Relaxed structures from a DFT study of these cases:
- Hf vacancy in Al3Hf (I4/mmm)
- Al vacancy in Al3Hf (I4/mmm)
- interstitial Hf in Al3Hf (I4/mmm)
- interstitial Al in Al3Hf (I4/mmm)
- Al on Hf's site in Al3Hf (I4/mmm)
- Hf on Al's site in Al3Hf (I4/mmm)

They can include metastable forms and reference structures, such as a clean host or a free molecule. Learned potentials proposed many of the starting structures, and made any amorphous part.

A periodic cell (Al193Hf64), relaxed in r2SCAN:
257
Lattice="0 0 17.7043 0 15.692 8.8522 -15.692 0 8.8522" pbc="T T T"
Al -1.962 0.237 2.325
Al -7.854 0.008 4.436
Al -3.931 3.931 4.436
Hf -1.961 5.885 4.425
Al -3.938 0.015 4.486
Hf -1.962 1.985 4.451
Al -9.809 0.003 6.637
Al -5.892 0.006 6.647
Al -1.961 -0.001 6.64
Al -7.851 1.966 6.641
Al -3.929 1.969 6.647
Al -5.889 3.928 6.641
Al -1.962 3.932 6.645
Al -3.926 5.886 6.637
Al -1.962 7.844 6.637
Hf -11.761 0.006 8.851
Hf -7.849 0.002 8.851
Hf -3.922 -0.001 8.851
Hf -0.001 -0.001 8.851
Al -13.75 1.942 8.851
Al -9.806 1.965 8.851
Al -5.886 1.963 8.851
Al -1.962 1.964 8.851
Hf -11.773 3.919 8.851
Hf -7.848 3.925 8.851
Hf -3.925 3.926 8.851
Al -9.808 5.885 8.851
Al -5.888 5.883 8.851
Al -1.962 5.885 8.851
Hf -3.929 7.838 8.851
Hf -7.842 7.85 8.851
Al -5.865 9.827 8.851
Al -1.961 9.785 8.851
Hf -3.851 11.841 8.851
Hf -0.072 11.841 8.851
Hf -0.072 15.62 8.851
Al -1.962 13.731 10.052
Al -13.699 0.042 11.072
Al -9.809 0.003 11.064
Al -5.892 0.006 11.054
Al -1.962 -0.001 11.062
Al -15.65 1.993 11.072
Al -11.758 1.973 11.063
Al -7.851 1.966 11.06
Al -3.929 1.969 11.054
Al -13.719 3.934 11.063
Al -9.806 3.928 11.061
Al -5.889 3.928 11.06
Al -1.962 3.932 11.057
Al -11.764 5.886 11.061
Al -7.851 5.883 11.061
Al -3.926 5.886 11.064
Al -9.809 7.841 11.061
Al -5.896 7.835 11.063
Al -1.962 7.844 11.064
Al -7.857 9.796 11.063
Al -3.965 9.776 11.072
Al -5.916 11.727 11.072
Al -1.962 11.532 11.177
Al -4.16 13.731 11.177
Al -3.938 0.015 13.216
Hf -1.962 13.731 13.221
Al -15.677 0.015 13.338
Al -11.761 0.008 13.288
Al -7.854 0.008 13.266
Hf -13.718 1.974 13.285
Hf -9.807 1.968 13.277
Hf -5.897 1.974 13.268
Hf -1.962 1.985 13.25
Al -15.684 3.931 13.288
Al -11.764 3.928 13.284
Al -7.851 3.928 13.269
Al -3.931 3.931 13.266
Hf -13.724 5.885 13.277
Hf -9.808 5.885 13.277
Hf -5.891 5.884 13.277
Hf -1.962 5.884 13.277
Al -11.764 7.841 13.269
Al -7.851 7.841 13.284
Al -3.931 7.838 13.288
Hf -13.718 9.795 13.268
Hf -9.808 9.801 13.277
Hf -5.897 9.795 13.285
Hf -1.962 9.784 13.303
Al -7.854 11.761 13.288
Al -3.938 11.754 13.338
Hf -9.808 13.731 13.277
Hf -5.908 13.731 13.303
Al -1.962 0.237 15.377
Al -13.723 0.006 15.5
Al -9.806 0.003 15.49
Al -5.916 0.042 15.482
Al -15.686 1.969 15.5
Al -11.764 1.966 15.493
Al -7.857 1.973 15.49
Al -3.965 1.993 15.482
Al -13.726 3.928 15.493
Al -9.809 3.928 15.493
Al -5.896 3.934 15.49
Al -1.962 3.925 15.489
Al -15.689 5.886 15.49
Al -11.764 5.883 15.493
Al -7.851 5.886 15.493
Al -3.926 5.883 15.49
Al -13.719 7.835 15.49
Al -9.806 7.841 15.493
Al -5.889 7.841 15.493
Al -1.962 7.837 15.497
Al -15.65 9.776 15.482
Al -11.758 9.796 15.49
Al -7.851 9.803 15.493
Al -3.929 9.8 15.5
Al -13.699 11.727 15.482
Al -9.809 11.766 15.49
Al -5.892 11.763 15.5
Al -1.962 11.77 15.492
Al -11.767 13.731 15.489
Al -7.855 13.731 15.497
Al -3.922 13.731 15.492
Al -0.001 13.731 15.492
Hf -11.766 0.002 17.703
Hf -7.854 0.006 17.703
Al -5.865 1.942 17.703
Al -13.729 1.963 17.703
Al -9.809 1.965 17.703
Al -1.962 1.984 17.703
Hf -15.69 3.926 17.703
Hf -11.767 3.925 17.703
Hf -7.842 3.919 17.703
Hf -3.929 3.931 17.703
Al -13.727 5.883 17.703
Al -9.808 5.885 17.703
Al -5.888 5.886 17.703
Al -1.962 5.884 17.703
Hf -15.686 7.838 17.703
Hf -7.848 7.844 17.703
Hf -3.925 7.843 17.703
Hf -11.773 7.85 17.703
Al -13.75 9.827 17.703
Al -9.806 9.804 17.703
Al -5.886 9.806 17.703
Al -1.962 9.805 17.703
Hf -11.761 11.763 17.703
Hf -7.849 11.767 17.703
Hf -3.922 11.77 17.703
Hf -0.001 11.77 17.703
Al -13.708 13.731 17.703
Al -9.808 13.731 17.703
Al -5.887 13.731 17.703
Al -1.961 13.731 17.703
Al -13.723 0.006 19.906
Al -9.806 0.003 19.916
Al -5.916 0.042 19.924
Al -15.686 1.969 19.906
Al -11.764 1.966 19.912
Al -7.857 1.973 19.915
Al -3.965 1.993 19.924
Al -13.726 3.928 19.912
Al -9.809 3.928 19.913
Al -5.896 3.934 19.915
Al -1.961 3.925 19.917
Al -15.689 5.886 19.916
Al -11.764 5.883 19.913
Al -7.851 5.886 19.913
Al -3.926 5.883 19.916
Al -13.719 7.835 19.915
Al -9.806 7.841 19.913
Al -5.889 7.841 19.912
Al -1.961 7.837 19.909
Al -15.65 9.776 19.924
Al -11.758 9.796 19.915
Al -7.851 9.803 19.912
Al -3.929 9.8 19.906
Al -13.699 11.727 19.924
Al -9.809 11.766 19.916
Al -5.892 11.763 19.906
Al -1.961 11.77 19.914
Al -11.767 13.731 19.917
Al -7.855 13.731 19.909
Al -3.922 13.731 19.914
Al -0.001 13.731 19.914
Al -15.455 13.731 20.029
Al -15.677 0.015 22.068
Al -11.761 0.008 22.118
Hf -13.718 1.974 22.12
Hf -9.808 1.968 22.129
Hf -5.897 1.974 22.137
Al -15.684 3.931 22.118
Al -11.764 3.928 22.121
Al -7.851 3.928 22.136
Hf -13.724 5.884 22.129
Hf -9.808 5.885 22.129
Hf -5.891 5.885 22.129
Al -15.684 7.838 22.14
Al -11.764 7.841 22.136
Al -7.851 7.841 22.121
Al -3.931 7.838 22.118
Hf -13.718 9.795 22.137
Hf -9.807 9.801 22.129
Hf -5.897 9.795 22.12
Hf -1.961 9.784 22.102
Al -11.761 11.761 22.14
Al -7.854 11.761 22.118
Al -3.938 11.754 22.068
Hf -9.807 13.731 22.129
Hf -5.908 13.731 22.102
Al -15.677 11.754 22.19
Hf -13.707 13.731 22.156
Hf -1.961 13.731 22.185
Al -1.961 11.532 24.229
Al -4.16 13.731 24.229
Al -13.699 0.042 24.334
Al -15.65 1.993 24.334
Al -11.758 1.973 24.342
Al -13.719 3.934 24.342
Al -9.806 3.928 24.345
Al -15.689 5.883 24.342
Al -11.764 5.886 24.345
Al -7.851 5.883 24.345
Al -13.726 7.841 24.346
Al -9.809 7.841 24.345
Al -5.896 7.835 24.342
Al -11.764 9.803 24.346
Al -7.857 9.796 24.342
Al -3.965 9.776 24.334
Al -5.916 11.727 24.334
Al -9.806 11.766 24.342
Al -11.76 13.731 24.349
Al -7.848 13.731 24.341
Al -15.686 9.8 24.352
Al -13.723 11.763 24.352
Al -1.961 13.731 25.354
Hf -15.686 3.931 26.555
Al -13.727 5.886 26.555
Hf -15.69 7.843 26.555
Hf -11.767 7.844 26.555
Al -13.729 9.806 26.555
Al -9.809 9.804 26.555
Hf -11.766 11.767 26.555
Hf -7.854 11.763 26.555
Al -13.728 13.731 26.555
Al -9.807 13.731 26.555
Al -5.907 13.731 26.555
Hf -3.851 15.62 26.555
Al -15.689 5.883 28.768
Al -13.726 7.841 28.764
Al -15.686 9.8 28.758
Al -11.764 9.803 28.764
Al -13.723 11.763 28.758
Al -9.806 11.766 28.768
Al -11.76 13.731 28.761
Al -7.848 13.731 28.769
Al -15.677 11.754 30.92
Al -15.684 7.838 30.97
Al -11.761 11.761 30.97
Hf -13.707 13.731 30.954
Al -15.455 13.731 33.081

A periodic cell (Al192Hf63), relaxed in r2SCAN:
255
Lattice="0 0 17.7043 0 15.692 8.8522 -15.692 0 8.8522" pbc="T T T"
Al -2.018 0 2.231
Al 0 2.018 2.231
Al -7.846 0 4.426
Al -3.93 0 4.416
Al 0 0 4.374
Hf -5.89 1.964 4.429
Hf -1.956 1.956 4.412
Al -3.921 3.921 4.431
Al 0 3.93 4.416
Hf -1.964 5.89 4.429
Al 0 7.846 4.426
Al -9.81 0 6.636
Al -5.885 0 6.639
Al -1.96 0 6.633
Al -7.848 1.961 6.64
Al -3.922 1.956 6.636
Al 0 1.96 6.633
Al -5.883 3.923 6.64
Al -1.956 3.922 6.636
Al -3.923 5.883 6.64
Al 0 5.885 6.639
Al -1.961 7.848 6.64
Al 0 9.81 6.636
Hf -11.769 0 8.852
Hf -7.847 0 8.852
Hf -3.923 0 8.852
Hf 0 0 8.852
Al -13.892 1.8 8.852
Al -9.817 1.96 8.852
Al -5.884 1.961 8.852
Al -1.959 1.959 8.852
Hf -11.808 3.884 8.852
Hf -7.849 3.919 8.852
Hf -3.919 3.919 8.852
Hf 0 3.923 8.852
Al -9.82 5.872 8.852
Al -5.884 5.884 8.852
Al -1.961 5.884 8.852
Hf -7.846 7.846 8.852
Hf -3.919 7.849 8.852
Hf 0 7.847 8.852
Al -5.872 9.82 8.852
Al -1.96 9.817 8.852
Hf -3.884 11.808 8.852
Hf 0 11.769 8.852
Al -1.8 13.892 8.852
Al -13.674 0 11.083
Al -9.81 0 11.068
Al -5.885 0 11.065
Al -1.96 0 11.071
Al -11.766 1.969 11.063
Al -7.848 1.961 11.064
Al -3.922 1.956 11.068
Al 0 1.96 11.071
Al -13.723 3.926 11.063
Al -9.808 3.922 11.061
Al -5.883 3.923 11.065
Al -1.956 3.922 11.068
Al -11.77 5.884 11.061
Al -7.848 5.883 11.063
Al -3.923 5.883 11.065
Al 0 5.885 11.065
Al -9.809 7.844 11.063
Al -5.883 7.848 11.063
Al -1.961 7.848 11.064
Al -7.844 9.809 11.063
Al -3.922 9.808 11.061
Al 0 9.81 11.068
Al -5.884 11.77 11.061
Al -1.969 11.766 11.063
Al -3.926 13.723 11.063
Al 0 13.674 11.083
Al -11.762 0 13.268
Al -7.846 0 13.278
Al -3.93 0 13.288
Al 0 0 13.33
Hf -13.736 1.956 13.264
Hf -9.802 1.964 13.281
Hf -5.89 1.964 13.275
Hf -1.956 1.956 13.292
Al -11.771 3.921 13.283
Al -7.846 3.926 13.278
Al -3.921 3.921 13.273
Al 0 3.93 13.288
Hf -13.728 5.89 13.281
Hf -9.808 5.884 13.278
Hf -5.884 5.884 13.278
Hf -1.964 5.89 13.275
Al -11.766 7.846 13.278
Al -7.846 7.846 13.278
Al -3.926 7.846 13.278
Al 0 7.846 13.278
Hf -13.728 9.802 13.275
Hf -9.808 9.808 13.278
Hf -5.884 9.808 13.278
Hf -1.964 9.802 13.281
Al -7.846 11.766 13.278
Al -3.921 11.771 13.283
Al 0 11.762 13.268
Hf -9.802 13.728 13.275
Hf -5.89 13.728 13.281
Hf -1.956 13.736 13.264
Al -13.732 0 15.485
Al -9.807 0 15.491
Al -5.882 0 15.489
Al -2.018 0 15.473
Al -11.77 1.956 15.488
Al -7.844 1.961 15.492
Al -3.926 1.969 15.493
Al 0 2.018 15.473
Al -13.736 3.922 15.488
Al -9.809 3.923 15.492
Al -5.884 3.922 15.495
Al -1.969 3.926 15.493
Al -11.769 5.883 15.492
Al -7.844 5.883 15.494
Al -3.922 5.884 15.495
Al 0 5.882 15.489
Al -13.731 7.848 15.492
Al -9.809 7.848 15.494
Al -5.883 7.844 15.494
Al -1.961 7.844 15.492
Al -11.77 9.808 15.495
Al -7.848 9.809 15.494
Al -3.923 9.809 15.492
Al 0 9.807 15.491
Al -13.723 11.766 15.493
Al -9.808 11.77 15.495
Al -5.883 11.769 15.492
Al -1.956 11.77 15.488
Al -11.766 13.723 15.493
Al -7.848 13.731 15.492
Al -3.922 13.736 15.488
Al 0 13.732 15.485
Hf -11.769 0 17.704
Hf -7.845 0 17.704
Hf -3.923 0 17.704
Al -1.8 1.8 17.704
Al -13.733 1.959 17.704
Al -9.808 1.961 17.704
Al -5.875 1.96 17.704
Hf -11.773 3.919 17.704
Hf -7.843 3.919 17.704
Hf -3.884 3.884 17.704
Hf 0 3.923 17.704
Al -13.731 5.884 17.704
Al -9.808 5.884 17.704
Al -5.872 5.872 17.704
Al -1.96 5.875 17.704
Hf -11.773 7.849 17.704
Hf -7.846 7.846 17.704
Hf -3.919 7.843 17.704
Hf 0 7.845 17.704
Al -13.732 9.817 17.704
Al -9.82 9.82 17.704
Al -5.884 9.808 17.704
Al -1.961 9.808 17.704
Hf -11.808 11.808 17.704
Hf -7.849 11.773 17.704
Hf -3.919 11.773 17.704
Hf 0 11.769 17.704
Al -9.817 13.732 17.704
Al -5.884 13.731 17.704
Al -1.959 13.733 17.704
Al -13.892 13.892 17.704
Al -13.732 0 19.923
Al -9.807 0 19.917
Al -5.882 0 19.92
Al -11.77 1.956 19.921
Al -7.844 1.961 19.916
Al -3.926 1.969 19.916
Al -13.736 3.922 19.921
Al -9.809 3.923 19.917
Al -5.884 3.922 19.913
Al -1.969 3.926 19.916
Al -11.769 5.883 19.917
Al -7.844 5.883 19.915
Al -3.922 5.884 19.913
Al 0 5.882 19.92
Al -13.731 7.848 19.916
Al -9.809 7.848 19.915
Al -5.883 7.844 19.915
Al -1.961 7.844 19.916
Al -11.77 9.808 19.913
Al -7.848 9.809 19.915
Al -3.923 9.809 19.917
Al 0 9.807 19.917
Al -13.723 11.766 19.916
Al -9.808 11.77 19.913
Al -5.883 11.769 19.917
Al -1.956 11.77 19.921
Al -11.766 13.723 19.916
Al -7.848 13.731 19.916
Al -3.922 13.736 19.921
Al 0 13.732 19.923
Al -11.762 0 22.14
Hf -13.736 1.956 22.144
Hf -9.802 1.964 22.128
Al -11.771 3.921 22.125
Al -7.846 3.926 22.13
Hf -13.728 5.89 22.128
Hf -9.808 5.884 22.13
Hf -5.884 5.884 22.131
Al -11.766 7.846 22.13
Al -7.846 7.846 22.13
Al -3.926 7.846 22.13
Hf -13.728 9.802 22.133
Hf -9.808 9.808 22.131
Hf -5.884 9.808 22.13
Hf -1.964 9.802 22.128
Al -11.771 11.771 22.136
Al -7.846 11.766 22.13
Al -3.921 11.771 22.125
Al 0 11.762 22.14
Hf -13.736 13.736 22.116
Hf -9.802 13.728 22.133
Hf -5.89 13.728 22.128
Hf -1.956 13.736 22.144
Al -13.674 0 24.326
Al -11.766 1.969 24.345
Al -13.723 3.926 24.345
Al -9.808 3.922 24.347
Al -11.77 5.884 24.347
Al -7.848 5.883 24.346
Al -13.731 7.844 24.344
Al -9.809 7.844 24.346
Al -5.883 7.848 24.346
Al -11.769 9.809 24.344
Al -7.844 9.809 24.346
Al -3.922 9.808 24.347
Al -13.736 11.77 24.34
Al -9.809 11.769 24.344
Al -5.884 11.77 24.347
Al -1.969 11.766 24.345
Al -11.77 13.736 24.34
Al -7.844 13.731 24.344
Al -3.926 13.723 24.345
Al 0 13.674 24.326
Al -13.732 5.875 26.556
Hf -11.773 7.843 26.556
Al -13.731 9.808 26.556
Al -9.808 9.808 26.556
Hf -11.773 11.773 26.556
Hf -7.843 11.773 26.556
Al -13.733 13.733 26.556
Al -9.808 13.731 26.556
Al -5.875 13.732 26.556
Al -13.731 7.844 28.769
Al -11.769 9.809 28.769
Al -13.736 11.77 28.773
Al -9.809 11.769 28.769
Al -11.77 13.736 28.773
Al -7.844 13.731 28.769
Al -11.771 11.771 30.977
Hf -13.736 13.736 30.997

A periodic cell (Al191Hf64), relaxed in r2SCAN:
255
Lattice="0 0 17.7043 0 15.692 8.8522 -15.692 0 8.8522" pbc="T T T"
Al 0 1.962 2.212
Al -7.845 0 4.424
Al -3.922 -0.001 4.411
Al -0.001 -0.001 4.411
Hf -5.886 1.963 4.428
Hf -1.962 1.96 4.426
Al -3.923 3.922 4.424
Al 0 3.922 4.424
Hf -1.962 5.885 4.426
Al 0 7.847 4.428
Al -9.808 -0.001 6.639
Al -5.884 0.001 6.64
Al -1.962 -0.001 6.638
Al -7.847 1.96 6.64
Al -3.924 1.961 6.64
Al 0.001 1.961 6.64
Al -5.883 3.924 6.64
Al -1.962 3.922 6.639
Al -3.922 5.885 6.639
Al -0.001 5.885 6.639
Al -1.962 7.846 6.636
Al 0 9.807 6.64
Hf -7.848 -0.001 8.852
Hf -3.923 0 8.852
Hf 0 0 8.852
Al -13.734 1.958 8.852
Al -9.811 1.958 8.852
Al -5.885 1.962 8.852
Al -1.961 1.962 8.852
Hf -11.769 3.923 8.852
Hf -7.846 3.923 8.852
Hf -3.922 3.925 8.852
Hf -0.001 3.925 8.852
Al -9.808 5.885 8.852
Al -5.881 5.888 8.852
Al -1.962 5.888 8.852
Hf -7.846 7.846 8.852
Hf -3.916 7.859 8.852
Hf -0.007 7.859 8.852
Al -5.881 9.811 8.852
Al -1.962 9.836 8.852
Hf -3.902 11.79 8.852
Hf -0.021 11.79 8.852
Hf -0.021 15.671 8.852
Al -13.73 0 11.064
Al -9.808 -0.001 11.065
Al -5.884 0.001 11.065
Al -1.962 -0.001 11.066
Al -11.771 1.96 11.065
Al -7.847 1.96 11.065
Al -3.924 1.961 11.065
Al 0.001 1.961 11.065
Al -13.732 3.921 11.065
Al -9.808 3.922 11.065
Al -5.883 3.924 11.065
Al -1.962 3.922 11.065
Al -11.77 5.884 11.065
Al -7.845 5.885 11.065
Al -3.922 5.885 11.065
Al -0.001 5.885 11.065
Al -9.807 7.847 11.065
Al -5.883 7.848 11.065
Al -1.962 7.846 11.068
Al -7.844 9.809 11.065
Al -3.923 9.807 11.064
Al 0 9.807 11.064
Al -5.885 11.769 11.064
Al -1.962 11.773 11.066
Al -3.919 13.731 11.066
Al -0.004 13.731 11.066
Al -1.961 15.688 11.066
Al -11.77 0 13.276
Al -7.845 0 13.28
Al -3.922 -0.001 13.293
Al -0.001 -0.001 13.293
Hf -13.729 1.963 13.28
Hf -9.808 1.96 13.278
Hf -5.886 1.963 13.276
Hf -1.961 1.96 13.278
Al -11.768 3.924 13.28
Al -7.847 3.924 13.277
Al -3.923 3.922 13.28
Al 0 3.922 13.28
Hf -13.732 5.885 13.278
Hf -9.808 5.885 13.278
Hf -5.883 5.885 13.278
Hf -1.962 5.885 13.278
Al -11.768 7.845 13.277
Al -7.847 7.845 13.28
Al -3.923 7.847 13.276
Al 0 7.847 13.276
Hf -13.729 9.806 13.276
Hf -9.808 9.809 13.278
Hf -5.886 9.806 13.28
Hf -1.961 9.809 13.278
Al -11.77 11.769 13.28
Al -7.845 11.769 13.276
Al -3.922 11.77 13.264
Al -0.001 11.77 13.264
Hf -9.808 13.731 13.278
Hf -5.883 13.731 13.278
Hf -1.962 13.731 13.281
Al -13.731 0.001 15.492
Al -9.807 -0.001 15.491
Al -5.885 0 15.492
Al -11.768 1.96 15.492
Al -7.844 1.96 15.492
Al -3.923 1.962 15.492
Al 0 1.962 15.492
Al -13.732 3.924 15.492
Al -9.807 3.922 15.492
Al -5.883 3.921 15.492
Al -1.962 3.923 15.488
Al -11.77 5.885 15.492
Al -7.845 5.884 15.492
Al -3.922 5.884 15.491
Al -0.001 5.884 15.491
Al -13.732 7.848 15.492
Al -9.808 7.847 15.492
Al -5.883 7.845 15.492
Al -1.962 7.847 15.491
Al -11.771 9.809 15.492
Al -7.847 9.809 15.492
Al -3.924 9.808 15.492
Al 0.001 9.808 15.492
Al -13.73 11.769 15.492
Al -9.808 11.77 15.491
Al -5.884 11.768 15.492
Al -1.961 11.77 15.49
Al -11.769 13.731 15.488
Al -7.845 13.731 15.491
Al -3.922 13.731 15.49
Al -0.001 13.731 15.49
Hf -11.767 -0.001 17.704
Al -1.961 1.933 17.704
Al -13.73 1.962 17.704
Al -9.804 1.958 17.704
Al -5.881 1.958 17.704
Hf -11.769 3.923 17.704
Hf -7.846 3.923 17.704
Hf -3.916 3.91 17.704
Hf -0.007 3.91 17.704
Al -13.734 5.888 17.704
Al -9.808 5.885 17.704
Al -5.881 5.881 17.704
Al -1.961 5.881 17.704
Hf -11.769 7.846 17.704
Hf -7.846 7.846 17.704
Hf -3.922 7.844 17.704
Hf -0.001 7.844 17.704
Al -13.734 9.811 17.704
Al -9.811 9.811 17.704
Al -5.885 9.807 17.704
Al -1.961 9.807 17.704
Hf -11.782 11.776 17.704
Hf -7.848 11.77 17.704
Hf -3.923 11.769 17.704
Hf 0 11.769 17.704
Al -13.759 13.731 17.704
Al -9.811 13.731 17.704
Al -5.885 13.731 17.704
Al -1.961 13.731 17.704
Hf -11.782 15.685 17.704
Al -13.731 0.001 19.917
Al -9.807 -0.001 19.917
Al -5.885 0 19.916
Al -11.768 1.96 19.917
Al -7.844 1.96 19.917
Al -3.923 1.962 19.916
Al -13.732 3.924 19.917
Al -9.807 3.922 19.917
Al -5.883 3.921 19.917
Al -1.961 3.923 19.921
Al -11.77 5.885 19.917
Al -7.845 5.884 19.917
Al -3.922 5.884 19.917
Al -0.001 5.884 19.917
Al -13.732 7.848 19.917
Al -9.808 7.847 19.917
Al -5.883 7.845 19.917
Al -1.961 7.847 19.918
Al -11.771 9.809 19.917
Al -7.847 9.809 19.917
Al -3.924 9.808 19.917
Al 0.001 9.808 19.917
Al -13.73 11.769 19.916
Al -9.808 11.77 19.917
Al -5.884 11.768 19.917
Al -1.961 11.77 19.919
Al -11.769 13.731 19.921
Al -7.845 13.731 19.918
Al -3.922 13.731 19.919
Al -0.001 13.731 19.919
Al -11.77 0 22.132
Hf -13.729 1.963 22.128
Hf -9.808 1.96 22.13
Al -11.768 3.924 22.129
Al -7.847 3.924 22.132
Hf -13.732 5.884 22.13
Hf -9.808 5.885 22.13
Hf -5.883 5.885 22.13
Al -11.768 7.845 22.132
Al -7.847 7.845 22.129
Al -3.923 7.847 22.132
Hf -13.729 9.806 22.132
Hf -9.808 9.809 22.13
Hf -5.886 9.806 22.128
Hf -1.961 9.809 22.13
Al -11.77 11.769 22.129
Al -7.845 11.769 22.132
Al -3.922 11.77 22.145
Al -0.001 11.77 22.145
Hf -13.732 13.731 22.13
Hf -9.808 13.731 22.13
Hf -5.883 13.731 22.13
Hf -1.961 13.731 22.127
Al -13.73 0 24.345
Al -11.771 1.96 24.344
Al -13.732 3.921 24.344
Al -9.808 3.922 24.344
Al -11.77 5.884 24.344
Al -7.845 5.885 24.344
Al -13.732 7.845 24.344
Al -9.807 7.847 24.344
Al -5.883 7.848 24.344
Al -11.768 9.809 24.344
Al -7.844 9.809 24.344
Al -3.923 9.807 24.345
Al -13.731 11.768 24.344
Al -9.807 11.77 24.344
Al -5.885 11.769 24.345
Al -1.961 11.773 24.343
Al -11.77 13.731 24.343
Al -7.846 13.731 24.34
Al -3.919 13.731 24.343
Al -0.004 13.731 24.343
Al -1.961 15.688 24.343
Al -13.734 5.881 26.556
Hf -11.769 7.846 26.556
Al -13.73 9.807 26.556
Al -9.804 9.811 26.556
Hf -11.767 11.77 26.556
Hf -7.833 11.776 26.556
Al -13.73 13.731 26.556
Al -9.804 13.731 26.556
Al -5.856 13.731 26.556
Hf -7.833 15.685 26.556
Hf -3.902 15.671 26.556
Al -13.732 7.845 28.769
Al -11.768 9.809 28.769
Al -13.731 11.768 28.769
Al -9.807 11.77 28.769
Al -11.77 13.731 28.77
Al -7.846 13.731 28.773
Hf -13.732 13.731 30.983
